Computed properties of Fr2Na3I5 (C2/m)

The starting structure is a guess, made by putting other elements into another crystal's structure, with its cell estimated from like compounds, by learned potentials and a fit to DFT's volumes.

Method
Our DFT code relaxed the cell in PBEsol, with our DFT code's soft PAW datasets, plane waves to 480 eV, Gaussian smearing of 0.02 eV. A copy was also relaxed with the hybrid HSE06 (our DFT code) and the machine-learned potential PET-MAD-S 1.6.

Computing times, on virtual CPUs of a shared AMD EPYC server
Method | k-points | One run
PBEsol (our DFT code) | 6×6×6 | 2.7 min on 2 CPUs
HLE17 (VASP) | 6×6×6 | not given
r2SCAN (our DFT code) | 6×6×6 | 87 s on 2 CPUs
HISS (our DFT code) | 4×4×4 | 1.7 min on 8 CPUs
HSE06 (our DFT code) | 4×4×4 | 69 s on 8 CPUs
PET-MAD-S 1.6 | n/a | under 1 s on 1 CPU
One run is the wall time to compute the 10-atom cell from scratch, at fixed geometry with those k-points, plus any analysis of its bands, orbitals and charges, which differs between methods. Semilocal runs correct the energies, forces and stresses of HISS (our DFT code) and HSE06 (our DFT code) for a coarse k-mesh, and a single run's time leaves them out.

Spin-orbit coupling is left out of the properties listed below, though the crystal holds I. The formation energy's elemental references include the I2 molecule. The HSE06 k-mesh is coarse, which can put its gap about 0.05 eV off.

Structure
{"space_group": "C2/m (No. 12)", "abc_angstrom": [17.245, 4.95, 12.272], "angles": [90, 124.9, 90], "sites": [["Na", "2a", 0, 0, 0], ["Na", "4i", 0.616, 0, 0.3775], ["I", "2d", 0, 0.5, 0.5], ["I", "4i", 0.1907, 0, 0.3137], ["I", "4i", 0.4227, 0, 0.0883], ["Fr", "4i", 0.173, 0, 0.7689]]}

Fr has 7 I at 3.82 to 3.92 Å.

Stability
At 0 K, PBEsol finds no imaginary vibration at the zone centre.

Properties
Property | PBEsol | HSE06 | PET-MAD-S 1.6
Band gap (eV) | 3.30 | 4.31 | n/a
Formation energy (eV/atom) | −1.485 | −1.543 | −1.685
Volume per atom (Å³) | 42.96 | 45.47 | 44.67
Bulk modulus (GPa) | n/a | n/a | 13
Harmonic-mean electron mass (m_e) | n/a | 0.302 | n/a
Shear modulus (GPa) | n/a | n/a | 6

In PBEsol the gap is direct; the valence edge is mainly I p; the conduction edge is mainly Fr s, Na s and I s.